Relaxed point defects in InZnSnN3 (C222)

Each is one defect in a periodic cell, named by the atoms that it adds and removes. Nearby atoms may have rearranged, and its site needn't be the most stable one. Unless it was free, the lattice is the bulk crystal's, which may come from another functional.

One N vacancy (In12N35Sn12Zn12, charge +1), loosely relaxed in r2SCAN+rVV10:
71
Lattice="0 0 9.6022 -7.2461 -7.2658 0 7.2461 -7.2658 0" pbc="T T T"
Zn -2.426 -12.057 0.005
Zn -0.004 -9.73 0.008
In -2.395 -7.268 0.003
Zn 2.416 -2.476 0.004
In -7.195 -7.22 0.092
N -1.2 -10.911 1.179
N 3.624 -10.886 1.196
N -3.639 -8.56 1.185
N 1.188 -8.563 1.188
N -1.195 -5.956 1.191
N 3.624 -5.961 1.183
N 1.205 -3.634 1.184
N -1.209 -1.296 1.197
Sn -0.002 -12.139 2.367
Sn -2.412 -9.735 2.408
Sn 2.389 -9.723 2.405
In -4.883 -7.276 2.37
In 0.002 -7.256 2.415
In 4.804 -7.273 2.401
Sn -2.416 -4.81 2.401
Sn 2.412 -4.801 2.403
Sn -0.012 -2.484 2.405
N -1.236 -13.237 3.621
N 1.185 -10.935 3.584
N -1.204 -8.569 3.614
N 3.622 -8.585 3.618
N -3.682 -5.972 3.567
N 1.204 -5.954 3.63
N -1.222 -3.641 3.626
N 3.623 -3.633 3.621
N 1.203 -1.305 3.61
Zn -2.417 -12.057 4.811
Zn 2.403 -12.063 4.794
Zn -0.016 -9.749 4.785
In -2.452 -7.277 4.779
In 2.432 -7.255 4.809
In 7.236 -7.266 4.813
Zn 0.001 -4.792 4.808
Zn -2.415 -2.465 4.808
Zn 2.414 -2.473 4.801
N 1.218 -13.224 5.989
N -1.205 -10.903 5.995
N 3.615 -10.904 5.974
N -3.643 -8.572 5.992
N 1.189 -8.576 5.962
N -1.217 -5.974 5.958
N 3.65 -5.961 6.014
N 1.198 -3.615 5.997
N -1.223 -1.299 6.004
Sn 0.007 -12.067 7.204
Sn -2.421 -9.73 7.204
Sn 2.422 -9.701 7.172
In -4.834 -7.262 7.2
In -0.011 -7.272 7.182
In 4.853 -7.254 7.241
Sn -2.394 -4.793 7.172
Sn 2.409 -4.799 7.204
Sn 0.001 -2.439 7.226
N 1.219 -10.886 8.419
N -1.195 -8.576 8.413
N 3.628 -8.568 8.418
N -3.615 -5.958 8.411
N 1.181 -5.963 8.401
N -1.21 -3.631 8.418
N 3.62 -3.633 8.423
N -1.169 -13.221 8.47
N 1.219 -1.269 8.455
Zn 2.613 -11.865 9.427
In 2.399 -7.26 9.596
Zn 0 -4.795 9.6
Zn -2.394 -2.443 9.591

One N vacancy (In12N35Sn12Zn12, charge -1), loosely relaxed in r2SCAN+rVV10:
71
Lattice="0 0 9.6022 -7.2461 -7.2658 0 7.2461 -7.2658 0" pbc="T T T"
Zn -2.398 -12.058 0.025
Zn -0.012 -9.731 0.021
In -2.413 -7.281 0.009
Zn -0.004 -4.793 0.001
In -7.07 -7.248 0.113
N -1.205 -10.89 1.201
N 3.614 -10.881 1.194
N -3.628 -8.587 1.182
N 1.19 -8.56 1.189
N -1.203 -5.961 1.19
N 3.618 -5.956 1.184
N 1.198 -3.633 1.189
N -1.208 -1.285 1.179
In -4.965 -7.25 2.239
Sn 0.062 -12.093 2.375
Sn -2.418 -9.736 2.415
Sn 2.394 -9.71 2.422
In -0.011 -7.27 2.419
In 4.839 -7.241 2.398
Sn -2.437 -4.822 2.398
Sn 2.409 -4.8 2.405
Sn -0.017 -2.465 2.401
N -3.731 -5.992 3.531
N -1.23 -13.193 3.631
N -1.211 -8.572 3.636
N 3.644 -8.562 3.609
N 1.205 -5.971 3.621
N -1.232 -3.646 3.611
N 3.615 -3.639 3.632
N 1.203 -1.293 3.605
N 1.198 -10.858 3.654
Zn -2.416 -12.054 4.819
Zn 2.398 -12.057 4.786
Zn -0.016 -9.729 4.824
In -2.491 -7.272 4.755
In 2.444 -7.254 4.812
In 7.231 -7.252 4.8
Zn -0.003 -4.802 4.786
Zn -2.418 -2.463 4.799
Zn 2.404 -2.461 4.789
N -1.238 -5.974 5.938
N 1.22 -13.224 5.994
N -1.201 -10.906 6.015
N 3.614 -10.898 5.976
N -3.643 -8.58 5.99
N 1.198 -8.553 5.986
N 3.666 -5.972 6.027
N 1.202 -3.646 5.964
N -1.226 -1.303 5.994
Sn 0.008 -12.082 7.223
Sn -2.422 -9.729 7.211
Sn 2.42 -9.701 7.182
In -4.843 -7.278 7.203
In -0.024 -7.253 7.178
Sn -2.406 -4.802 7.171
Sn 2.412 -4.804 7.198
Sn 0 -2.47 7.192
In 4.879 -7.259 7.265
N 1.217 -10.884 8.425
N -1.193 -8.568 8.411
N 3.629 -8.567 8.427
N -3.625 -5.963 8.409
N 1.176 -5.956 8.404
N 3.633 -3.655 8.421
N -1.217 -3.639 8.411
N 1.228 -1.337 8.401
N -1.13 -13.256 8.509
Zn 2.576 -11.901 9.459
In 2.395 -7.255 9.599
Zn 2.423 -2.484 9.597
Zn -2.389 -2.44 9.593

One Zn vacancy (In12N36Sn12Zn11, charge -2), loosely relaxed in r2SCAN+rVV10:
71
Lattice="0 0 9.6022 -7.2461 -7.2658 0 7.2461 -7.2658 0" pbc="T T T"
In 0.003 -14.502 0
Zn -2.411 -12.046 0.002
Zn 2.415 -12.047 0.002
In -2.377 -7.306 0.002
Zn 0.002 -4.81 0.002
Zn 2.424 -2.468 0.007
N 1.219 -13.218 1.202
N -1.303 -10.97 1.237
N -3.638 -8.57 1.204
N -1.189 -5.968 1.202
N 3.615 -5.969 1.165
N -3.606 -3.633 1.198
N 1.207 -3.636 1.183
N -1.216 -1.292 1.172
N 1.273 -8.507 1.277
Sn -0.016 -12.021 2.376
Sn -2.408 -9.751 2.398
Sn 2.421 -9.712 2.402
In -4.83 -7.257 2.402
In 0.011 -7.295 2.404
In 4.826 -7.246 2.393
Sn -2.408 -4.809 2.403
Sn 2.417 -4.818 2.398
Sn -0.004 -2.455 2.385
N -1.205 -13.233 3.617
N 1.222 -10.901 3.623
N -1.212 -8.574 3.628
N 3.68 -8.575 3.636
N -3.628 -5.96 3.621
N 1.193 -5.947 3.632
N -1.196 -3.626 3.607
N 3.593 -3.634 3.632
N 1.207 -1.304 3.602
In 0.005 -14.523 4.801
Zn -2.412 -12.06 4.789
Zn 2.413 -12.059 4.815
Zn 0.001 -9.74 4.801
In -2.418 -7.272 4.814
In 2.425 -7.271 4.785
Zn -0.001 -4.789 4.803
Zn -2.394 -2.47 4.813
Zn 2.401 -2.471 4.793
N 1.207 -13.231 5.989
N -1.218 -10.902 5.979
N -3.673 -8.571 5.967
N 1.219 -8.572 5.971
N 3.63 -5.96 5.985
N -1.192 -5.947 5.975
N -3.589 -3.632 5.971
N 1.199 -3.628 5.996
N -1.198 -1.302 6.001
Sn 0.017 -12.02 7.23
Sn -2.419 -9.716 7.199
Sn 2.411 -9.748 7.206
In -0.004 -7.295 7.198
In 4.834 -7.256 7.199
In -4.825 -7.244 7.21
Sn -2.417 -4.814 7.209
Sn 2.411 -4.807 7.201
Sn 0.007 -2.456 7.219
N -1.267 -8.509 8.32
N -1.216 -13.218 8.405
N 1.31 -10.969 8.367
N 3.646 -8.571 8.397
N -3.611 -5.971 8.441
N 1.195 -5.968 8.405
N -1.203 -3.636 8.424
N 3.609 -3.631 8.408
N 1.222 -1.293 8.43
In 2.387 -7.306 9.601
Zn -2.421 -2.469 9.599

One Zn vacancy (In12N36Sn12Zn11, charge -1, atomic moments summing to 0.7 μB), loosely relaxed in r2SCAN+rVV10:
71
Lattice="0 0 9.6022 -7.2461 -7.2658 0 7.2461 -7.2658 0" pbc="T T T"
Zn 2.425 -12.053 0.016
N 1.223 -13.225 1.196
N -3.638 -8.569 1.192
N -1.192 -5.963 1.196
N 3.628 -5.96 1.173
N -3.605 -3.634 1.197
N 1.207 -3.633 1.178
N -1.217 -1.293 1.171
N -1.349 -11.032 1.275
N 1.297 -8.482 1.291
Sn 0.017 -12.055 2.404
Sn -2.431 -9.72 2.415
Sn 2.438 -9.719 2.411
In -4.826 -7.262 2.405
In 0.003 -7.275 2.405
In 4.833 -7.256 2.397
Sn -2.405 -4.807 2.407
Sn 2.406 -4.808 2.399
Sn -0.007 -2.458 2.385
N -1.209 -13.23 3.618
N 1.222 -10.893 3.624
N -1.203 -8.574 3.622
N 3.676 -8.568 3.637
N -3.629 -5.958 3.62
N 1.197 -5.947 3.63
N -1.199 -3.625 3.612
N 3.603 -3.639 3.627
N 1.209 -1.306 3.599
Zn -2.414 -12.061 4.797
Zn 2.417 -12.061 4.815
Zn 0.002 -9.737 4.807
In -7.238 -7.265 4.802
In -2.417 -7.266 4.814
In 2.422 -7.268 4.793
Zn -0.001 -4.788 4.802
Zn -2.398 -2.47 4.814
Zn 2.402 -2.467 4.791
N 1.207 -13.226 5.987
N -1.218 -10.897 5.979
N -3.665 -8.571 5.962
N 1.212 -8.57 5.978
N 3.632 -5.958 5.985
N -1.191 -5.948 5.975
N -3.599 -3.631 5.978
N 1.202 -3.626 5.986
N -1.202 -1.303 5.996
Sn 0.004 -12.033 7.216
Sn -2.421 -9.711 7.198
Sn 2.414 -9.737 7.204
In -0.011 -7.289 7.204
In 4.835 -7.26 7.195
In -4.821 -7.248 7.201
Sn -2.413 -4.812 7.206
Sn 2.406 -4.805 7.194
Sn 0.008 -2.458 7.213
N -1.266 -8.513 8.335
N -1.217 -13.22 8.407
N 1.32 -10.994 8.365
N 3.645 -8.57 8.402
N -3.62 -5.963 8.435
N 1.194 -5.963 8.405
N -1.204 -3.633 8.419
N 3.609 -3.633 8.404
N 1.225 -1.294 8.42
In 0.005 -14.513 9.597
Zn -2.428 -12.058 9.573
In -2.383 -7.293 9.6
In 2.396 -7.289 9.584
Zn -0.001 -4.803 9.6
Zn -2.418 -2.472 9.599
Zn 2.419 -2.47 9.6

One Sn vacancy (In12N36Sn11Zn12, charge -4), relaxed in r2SCAN+rVV10:
71
Lattice="0 0 9.6022 -7.2461 -7.2658 0 7.2461 -7.2658 0" pbc="T T T"
Zn -2.408 -12.05 0.016
Zn -0.017 -9.808 0.037
Zn -4.822 -9.695 0.037
In -2.446 -7.301 0.04
In 2.414 -7.305 0.005
Zn -0.008 -4.795 0.031
Zn -2.412 -2.458 0.009
In 0.024 -14.417 0.068
N -1.261 -10.885 1.037
N -5.867 -6 1.064
N 1.195 -8.596 1.176
N -1.205 -5.971 1.207
N 3.596 -5.966 1.159
N -3.611 -3.621 1.171
N 1.195 -3.621 1.202
N -1.216 -1.279 1.162
N -3.62 -8.589 1.262
Sn -2.316 -9.851 2.361
Sn 2.314 -9.847 2.439
In -0.002 -7.31 2.401
In -4.867 -7.205 2.382
In 4.865 -7.201 2.418
Sn -2.437 -4.797 2.402
Sn 2.428 -4.795 2.398
Sn -0.003 -2.411 2.398
N 3.62 -8.589 3.537
N -1.194 -8.602 3.625
N -3.601 -5.969 3.645
N 1.2 -5.97 3.595
N -1.202 -3.62 3.595
N 3.607 -3.624 3.629
N 1.214 -1.284 3.634
N 5.875 -5.997 3.731
N 1.266 -10.885 3.764
In -0.026 -14.421 4.731
Zn -2.427 -12.077 4.813
Zn 2.408 -12.053 4.789
Zn 0.011 -9.813 4.765
Zn 4.819 -9.695 4.763
In -2.413 -7.306 4.793
In 2.445 -7.299 4.757
Zn 0.004 -4.792 4.768
Zn 2.411 -2.458 4.79
N 1.234 -13.233 6.021
N -1.234 -10.886 6.02
N -3.645 -8.572 6.006
N 1.203 -8.548 5.991
N -1.172 -5.966 5.952
N 3.559 -5.969 6.024
N -3.566 -3.629 5.993
N 1.181 -3.632 5.976
N -1.199 -1.305 5.971
Sn -0.001 -12.063 7.202
Sn -2.431 -9.731 7.238
Sn 2.428 -9.732 7.162
In -4.841 -7.26 7.241
In 0 -7.271 7.198
In 4.841 -7.26 7.162
Sn -2.371 -4.806 7.187
Sn 2.367 -4.802 7.216
Sn -0.002 -2.432 7.202
N -1.238 -13.229 8.385
N 1.23 -10.882 8.382
N 3.645 -8.573 8.393
N -1.204 -8.542 8.402
N -3.564 -5.967 8.382
N 1.17 -5.967 8.449
N -1.184 -3.634 8.426
N 3.563 -3.624 8.41
N 1.196 -1.302 8.433
Zn 2.426 -12.072 9.585

One Sn vacancy (In12N36Sn11Zn12, charge -2, atomic moments summing to 1.4 μB), loosely relaxed in r2SCAN+rVV10:
71
Lattice="0 0 9.6022 -7.2461 -7.2658 0 7.2461 -7.2658 0" pbc="T T T"
Zn 0.022 -9.778 0.014
In -2.44 -7.283 0.023
Zn -0.008 -4.795 0.018
Zn 2.41 -2.445 0.026
In 0.025 -14.446 0.057
N -1.327 -10.806 1.003
N -5.881 -5.999 1.075
N -3.617 -8.593 1.231
N 1.197 -8.588 1.18
N -1.203 -5.971 1.196
N 3.608 -5.964 1.168
N -3.603 -3.635 1.161
N 1.196 -3.628 1.196
N -1.216 -1.29 1.166
Sn -2.383 -9.786 2.424
Sn 2.368 -9.811 2.388
In -0.001 -7.287 2.399
In -4.864 -7.213 2.387
In 4.853 -7.234 2.395
Sn -2.422 -4.802 2.402
Sn 2.412 -4.803 2.398
Sn -0.002 -2.429 2.398
N -1.192 -8.586 3.624
N 3.617 -8.593 3.564
N -3.61 -5.965 3.635
N 1.201 -5.974 3.606
N -1.197 -3.628 3.603
N 3.599 -3.635 3.635
N 1.22 -1.291 3.625
N 1.305 -10.821 3.786
N 5.845 -6.025 3.752
In -0.007 -14.455 4.744
Zn -2.438 -12.056 4.831
Zn 2.418 -12.069 4.8
Zn -0.009 -9.777 4.789
In -2.417 -7.287 4.8
In 2.437 -7.289 4.777
Zn 0.006 -4.795 4.781
Zn 2.404 -2.46 4.802
Zn -2.414 -2.448 4.771
N 1.229 -13.23 6.007
N -1.228 -10.889 6.013
N -3.641 -8.571 6.001
N 1.203 -8.563 5.99
N -1.171 -5.975 5.965
N 3.583 -5.968 6.019
N -3.581 -3.631 5.982
N 1.193 -3.635 5.984
N -1.202 -1.299 5.965
Sn 0 -12.071 7.201
Sn -2.434 -9.73 7.224
Sn 2.433 -9.735 7.177
In -4.842 -7.264 7.229
In -0.001 -7.279 7.206
In 4.842 -7.266 7.175
Sn -2.378 -4.806 7.183
Sn 2.378 -4.807 7.217
Sn -0.002 -2.436 7.198
N -1.231 -13.23 8.395
N 1.229 -10.893 8.388
N -1.201 -8.572 8.423
N 3.642 -8.573 8.399
N -3.577 -5.967 8.377
N 1.176 -5.973 8.44
N -1.19 -3.634 8.415
N 3.584 -3.628 8.42
N 1.202 -1.305 8.427
Zn -2.427 -12.078 9.593
Zn 2.427 -12.078 9.582
In 2.418 -7.291 9.601
Zn -2.407 -2.465 9.598

One Sn vacancy (In12N36Sn11Zn12, charge -3, atomic moments summing to 0.7 μB), relaxed in r2SCAN+rVV10:
71
Lattice="0 0 9.6022 -7.2461 -7.2658 0 7.2461 -7.2658 0" pbc="T T T"
Zn -2.408 -12.06 0.013
Zn 0.004 -9.786 0.025
In -2.441 -7.293 0.03
Zn -0.009 -4.795 0.025
Zn -2.412 -2.463 0.002
Zn 2.419 -2.441 0.033
In 0.02 -14.441 0.06
N -1.285 -10.835 1.027
N -5.871 -6.013 1.068
N -3.616 -8.592 1.247
N 1.198 -8.584 1.175
N -1.207 -5.97 1.203
N 3.606 -5.964 1.163
N -3.612 -3.627 1.166
N 1.196 -3.626 1.202
N -1.219 -1.289 1.164
Sn -2.343 -9.82 2.397
Sn 2.339 -9.822 2.412
In -0.003 -7.295 2.4
In -4.865 -7.217 2.391
In 4.861 -7.218 2.409
Sn -2.434 -4.799 2.402
Sn 2.426 -4.799 2.398
Sn -0.004 -2.42 2.4
N -1.194 -8.589 3.628
N 3.618 -8.592 3.552
N -3.608 -5.967 3.64
N 1.202 -5.971 3.6
N -1.201 -3.626 3.599
N 3.607 -3.629 3.634
N 1.216 -1.291 3.634
N 5.868 -6.015 3.732
N 1.277 -10.851 3.761
In -0.023 -14.44 4.737
Zn -2.424 -12.074 4.816
Zn 2.405 -12.059 4.785
Zn 0.002 -9.795 4.773
In -2.416 -7.294 4.799
In 2.444 -7.292 4.768
Zn 0.005 -4.794 4.775
Zn 2.409 -2.461 4.797
Zn -2.421 -2.44 4.767
N 1.23 -13.232 6.012
N -1.23 -10.888 6.014
N -3.643 -8.572 6.005
N 1.202 -8.553 5.988
N -1.175 -5.967 5.96
N 3.573 -5.965 6.023
N -3.581 -3.631 5.984
N 1.188 -3.635 5.981
N -1.202 -1.307 5.972
Sn -0.001 -12.065 7.201
Sn -2.43 -9.731 7.229
Sn 2.428 -9.729 7.169
In -4.844 -7.264 7.233
In 0.001 -7.271 7.199
In 4.842 -7.262 7.168
Sn -2.379 -4.805 7.185
Sn 2.374 -4.804 7.219
Sn -0.002 -2.439 7.201
N -1.234 -13.229 8.393
N 1.228 -10.884 8.386
N -1.202 -8.553 8.408
N 3.644 -8.572 8.394
N -3.576 -5.967 8.382
N 1.172 -5.968 8.445
N -1.19 -3.636 8.421
N 3.58 -3.628 8.418
N 1.201 -1.308 8.431
Zn 2.421 -12.074 9.586
In 2.418 -7.293 9.601

One Sn vacancy (In12N36Sn11Zn12, charge -1, atomic moments summing to 2.1 μB), loosely relaxed in r2SCAN+rVV10:
71
Lattice="0 0 9.6022 -7.2461 -7.2658 0 7.2461 -7.2658 0" pbc="T T T"
In -0.018 -14.49 0.02
Zn 0.023 -9.764 0.01
In -2.425 -7.284 0.019
Zn -0.005 -4.795 0.012
Zn 2.411 -2.456 0.023
N -1.313 -10.812 1.005
N -5.829 -6.063 1.014
N -3.619 -8.589 1.22
N 1.195 -8.577 1.179
N -1.202 -5.965 1.192
N 3.606 -5.962 1.171
N -3.605 -3.63 1.175
N 1.196 -3.63 1.193
N -1.22 -1.298 1.177
Sn -2.383 -9.785 2.418
Sn 2.381 -9.773 2.382
In -4.831 -7.26 2.423
In -0.005 -7.278 2.399
In 4.838 -7.238 2.386
Sn -2.418 -4.803 2.405
Sn 2.409 -4.801 2.4
Sn -0.004 -2.445 2.402
N -1.196 -8.582 3.617
N 3.622 -8.584 3.578
N -3.615 -5.964 3.633
N 1.194 -5.967 3.61
N -1.204 -3.63 3.611
N 3.604 -3.634 3.63
N 1.215 -1.299 3.626
N 1.318 -10.803 3.797
N 5.86 -6.034 3.753
In 0.008 -14.473 4.766
Zn 2.425 -12.078 4.811
Zn -2.436 -12.048 4.827
Zn -0.026 -9.764 4.793
In -2.413 -7.285 4.803
In 2.425 -7.28 4.782
Zn 0 -4.795 4.79
Zn -2.415 -2.451 4.779
Zn 2.409 -2.467 4.805
N 1.23 -13.227 6.01
N -1.228 -10.889 6.011
N -3.638 -8.572 5.997
N 1.196 -8.566 5.984
N -1.187 -5.97 5.978
N 3.595 -5.965 6.008
N -3.594 -3.632 5.983
N 1.192 -3.632 5.985
N -1.205 -1.297 5.968
Sn -0.002 -12.063 7.201
Sn -2.434 -9.73 7.223
Sn 2.427 -9.727 7.177
In -4.838 -7.269 7.219
In -0.003 -7.276 7.203
In 4.836 -7.266 7.179
Sn -2.393 -4.805 7.194
Sn 2.385 -4.804 7.21
Sn -0.002 -2.442 7.199
N -1.231 -13.226 8.396
N 1.225 -10.887 8.393
N -1.199 -8.573 8.42
N 3.639 -8.572 8.402
N -3.602 -5.967 8.401
N 1.18 -5.969 8.427
N -1.198 -3.632 8.415
N 3.589 -3.632 8.419
N 1.207 -1.303 8.429
Zn -2.432 -12.078 9.595
Zn 2.443 -12.03 9.569
In 2.414 -7.282 9.595
Zn -2.411 -2.466 9.597

One In vacancy (In11N36Sn12Zn12, charge -3), relaxed in r2SCAN+rVV10:
71
Lattice="0 0 9.6022 -7.2461 -7.2658 0 7.2461 -7.2658 0" pbc="T T T"
Zn -2.38 -12.063 0.024
Zn 2.408 -12.044 0.021
Zn -0.036 -9.726 0.023
In 2.418 -7.263 0.007
Zn -0.031 -4.814 0.003
Zn 2.421 -2.481 0.018
Zn -2.38 -2.444 0.003
In -2.552 -7.279 0.086
In -7.105 -7.245 0.089
N 1.264 -13.146 1.164
N -1.208 -10.894 1.218
N 3.64 -10.846 1.165
N -3.676 -8.643 1.158
N 1.191 -8.55 1.197
N -1.241 -5.957 1.176
N 3.641 -5.972 1.199
N 1.192 -3.676 1.165
N -1.172 -1.3 1.177
Sn 0.065 -12.087 2.373
Sn -2.483 -9.703 2.373
Sn 2.414 -9.723 2.399
In -0.054 -7.261 2.398
In 4.883 -7.263 2.398
Sn -2.481 -4.82 2.424
Sn 2.413 -4.802 2.399
Sn 0.065 -2.439 2.424
N -1.174 -13.226 3.621
N 1.192 -10.849 3.632
N -1.24 -8.567 3.619
N 3.642 -8.553 3.599
N 1.19 -5.974 3.602
N -3.676 -5.88 3.637
N 3.64 -3.678 3.631
N -1.208 -3.629 3.581
N 1.265 -1.382 3.635
In -7.104 -7.28 4.707
In -2.55 -7.244 4.708
Zn -2.384 -12.082 4.793
Zn 2.42 -12.044 4.778
Zn -0.033 -9.712 4.793
In 2.417 -7.263 4.79
Zn -0.035 -4.796 4.776
Zn -2.378 -2.46 4.776
Zn 2.41 -2.482 4.779
N 1.225 -13.201 6.002
N -1.209 -10.896 5.999
N 3.633 -10.849 5.993
N -3.639 -8.588 5.998
N 1.189 -8.545 5.986
N -1.231 -5.981 5.962
N 3.644 -5.982 5.989
N 1.198 -3.678 5.997
N -1.181 -1.276 5.959
Sn 0.004 -12.068 7.221
Sn -2.422 -9.722 7.219
Sn 2.415 -9.699 7.2
In -4.83 -7.262 7.199
In -0.053 -7.262 7.199
In 4.887 -7.262 7.201
Sn -2.422 -4.803 7.181
Sn 2.416 -4.827 7.202
Sn 0.005 -2.455 7.179
N -1.183 -13.247 8.443
N 1.197 -10.847 8.406
N -1.231 -8.543 8.437
N 3.646 -8.545 8.411
N 1.189 -5.982 8.413
N -3.642 -5.935 8.4
N 3.633 -3.675 8.407
N -1.206 -3.629 8.399
N 1.227 -1.323 8.398

One In vacancy (In11N36Sn12Zn12, charge -2, atomic moments summing to 0.7 μB), relaxed in r2SCAN+rVV10:
71
Lattice="0 0 9.6022 -7.2461 -7.2658 0 7.2461 -7.2658 0" pbc="T T T"
Zn -2.382 -12.07 0.021
Zn 2.421 -12.032 0.016
Zn -0.033 -9.719 0.021
Zn 2.414 -2.493 0.015
In -7.108 -7.256 0.083
In -2.549 -7.273 0.086
N 1.248 -13.118 1.158
N -1.208 -10.894 1.21
N 3.641 -10.837 1.161
N -3.671 -8.663 1.164
N 1.192 -8.547 1.193
N -1.241 -5.959 1.176
N 3.641 -5.976 1.194
N 1.192 -3.687 1.161
N -1.172 -1.298 1.176
Sn 0.05 -12.067 2.399
Sn -2.471 -9.719 2.395
Sn 2.415 -9.715 2.398
In -0.05 -7.262 2.398
In 4.879 -7.263 2.398
Sn -2.47 -4.803 2.401
Sn 2.415 -4.81 2.399
Sn 0.052 -2.458 2.397
N -1.174 -13.227 3.621
N 1.191 -10.838 3.636
N -1.241 -8.565 3.62
N 3.643 -8.55 3.603
N 1.191 -5.977 3.604
N -3.669 -5.857 3.637
N 3.641 -3.687 3.636
N -1.206 -3.629 3.588
N 1.248 -1.409 3.643
In -7.11 -7.268 4.714
In -2.548 -7.252 4.711
Zn -2.383 -12.086 4.805
Zn 2.41 -12.03 4.784
Zn -0.036 -9.706 4.805
In 2.416 -7.264 4.8
Zn -0.03 -4.803 4.777
Zn -2.38 -2.453 4.778
Zn 2.423 -2.495 4.785
N 1.23 -13.2 5.999
N -1.208 -10.897 6.006
N 3.632 -10.85 5.986
N -3.642 -8.588 5.996
N 1.183 -8.544 5.994
N -1.242 -5.979 5.951
N 3.648 -5.983 5.996
N 1.201 -3.674 5.986
N -1.167 -1.276 5.951
Sn 0.009 -12.066 7.221
Sn -2.425 -9.725 7.22
Sn 2.415 -9.698 7.2
In -4.829 -7.262 7.2
In -0.063 -7.262 7.199
In 4.893 -7.262 7.2
Sn -2.425 -4.8 7.18
Sn 2.416 -4.828 7.2
Sn 0.01 -2.458 7.18
N 1.2 -10.851 8.415
N -1.242 -8.544 8.447
N 3.65 -8.546 8.403
N 1.183 -5.982 8.404
N -3.644 -5.935 8.404
N 3.632 -3.675 8.414
N -1.206 -3.629 8.392
N 1.232 -1.325 8.401
N -1.169 -13.248 8.451
In 2.418 -7.263 9.596
Zn -0.033 -4.82 9.592
Zn -2.379 -2.44 9.592

One interstitial N atom (In12N37Sn12Zn12, charge +1, atomic moments summing to 1.5 μB), loosely relaxed in r2SCAN+rVV10:
73
Lattice="0 0 9.6022 -7.2461 -7.2658 0 7.2461 -7.2658 0" pbc="T T T"
Zn 2.407 -12.073 0.017
Zn -0.003 -9.753 0.033
In -2.431 -7.279 0.029
In 2.435 -7.256 0.028
Zn 0.003 -4.781 0.034
Zn -2.408 -2.461 0.017
In 0.002 -0.003 0.029
Zn -2.245 -12.238 0.283
Zn 2.244 -2.299 0.282
N 1.214 -13.223 1.212
N 1.198 -8.565 1.191
N -1.198 -5.967 1.194
N -3.623 -3.634 1.163
N -1.213 -1.31 1.211
N -1.153 -10.889 1.283
N -3.625 -8.508 1.298
N 3.626 -6.027 1.303
N 1.152 -3.647 1.286
Sn 2.421 -9.744 2.384
In -0.001 -7.267 2.404
Sn -2.424 -4.789 2.386
Sn 0.041 -12.076 2.476
Sn -2.405 -9.72 2.454
In 4.85 -7.319 2.48
In -4.849 -7.216 2.478
Sn 2.403 -4.816 2.457
Sn -0.045 -2.459 2.477
N -1.196 -13.246 3.648
N 1.256 -10.896 3.649
N 3.636 -8.634 3.635
N -3.637 -5.903 3.638
N 3.623 -3.634 3.646
N 1.197 -1.289 3.643
N -1.181 -8.558 3.654
N 1.182 -5.98 3.657
N -1.256 -3.639 3.651
Zn -2.405 -12.081 4.783
Zn 0.064 -9.722 4.781
In 2.395 -7.349 4.773
In -2.392 -7.186 4.771
Zn -0.064 -4.814 4.783
Zn 2.404 -2.452 4.782
Zn 2.427 -12.046 4.862
Zn -2.429 -2.489 4.862
In 0.002 -0.002 4.863
N -1.151 -10.927 5.925
N -3.638 -8.512 5.918
N 3.639 -6.022 5.921
N 1.151 -3.607 5.923
N 1.218 -13.227 6.038
N 1.193 -8.577 6.042
N -1.191 -5.96 6.045
N -3.623 -3.635 6.049
N -1.217 -1.307 6.034
Sn -2.276 -9.598 6.983
Sn 2.274 -4.936 6.982
Sn -0.006 -12.066 7.236
In -4.817 -7.271 7.225
In 4.818 -7.265 7.224
Sn 0.003 -2.469 7.234
Sn 2.413 -9.735 7.253
In 0.004 -7.267 7.256
Sn -2.414 -4.8 7.254
N 3.617 -3.627 7.923
N -1.218 -8.597 8.434
N 3.636 -8.563 8.444
N -3.633 -5.972 8.448
N 1.221 -5.936 8.438
N -1.237 -13.22 8.454
N 1.194 -10.903 8.453
N -1.193 -3.631 8.454
N 1.239 -1.317 8.45
N 3.619 -3.641 9.229

One interstitial N atom (In12N37Sn12Zn12, charge +3), loosely relaxed in r2SCAN+rVV10:
73
Lattice="0 0 9.6022 -7.2461 -7.2658 0 7.2461 -7.2658 0" pbc="T T T"
Zn 2.407 -12.073 0.01
Zn 0.014 -9.763 0.034
In -2.44 -7.26 0.022
In 2.429 -7.284 0.02
Zn -0.025 -4.781 0.034
Zn -2.418 -2.472 0.007
In -0.003 -0.01 0.019
Zn -2.14 -12.344 0.327
Zn 2.137 -2.202 0.331
N 1.208 -13.231 1.199
N 1.193 -8.573 1.194
N -1.203 -5.973 1.199
N 3.618 -5.991 1.246
N -3.627 -3.643 1.158
N -1.223 -1.315 1.196
N -1.174 -10.896 1.253
N -3.627 -8.547 1.255
N 1.157 -3.646 1.258
Sn 2.418 -9.759 2.375
In -0.005 -7.274 2.401
Sn -2.434 -4.793 2.381
Sn 0.039 -12.091 2.47
Sn -2.413 -9.734 2.454
In 4.838 -7.32 2.458
In -4.858 -7.226 2.464
Sn 2.394 -4.815 2.452
Sn -0.061 -2.458 2.471
N -1.219 -13.247 3.633
N 1.235 -10.901 3.64
N 3.636 -8.633 3.613
N -3.646 -5.923 3.626
N -1.252 -3.65 3.645
N 3.613 -3.64 3.641
N 1.2 -1.303 3.632
N -1.192 -8.574 3.654
N 1.183 -5.978 3.655
In 2.39 -7.372 4.75
Zn -2.429 -12.092 4.766
Zn 2.417 -12.056 4.844
Zn 0.069 -9.728 4.764
In -2.396 -7.185 4.757
Zn -0.077 -4.821 4.768
Zn -2.436 -2.497 4.841
Zn 2.406 -2.454 4.768
In -0.01 -0.009 4.837
N -1.174 -10.969 5.937
N -3.644 -8.543 5.942
N 3.627 -6.011 5.939
N 1.155 -3.579 5.938
N 1.213 -13.239 6.01
N 1.179 -8.585 6.032
N -1.192 -5.963 6.036
N -3.632 -3.643 6.017
N -1.231 -1.31 6.009
Sn -2.167 -9.518 6.905
Sn 2.147 -5.034 6.899
Sn 0.02 -12.09 7.235
Sn 2.413 -9.753 7.236
In -4.83 -7.261 7.216
In -0.01 -7.278 7.249
In 4.812 -7.289 7.218
Sn -2.433 -4.8 7.236
Sn -0.039 -2.458 7.236
N 3.614 -3.653 8.098
N -1.238 -13.233 8.43
N 1.192 -10.907 8.446
N -1.216 -8.603 8.448
N 3.625 -8.577 8.43
N -3.641 -5.976 8.433
N 1.199 -5.947 8.448
N -1.208 -3.645 8.444
N 1.23 -1.322 8.429
N 3.604 -3.66 9.25
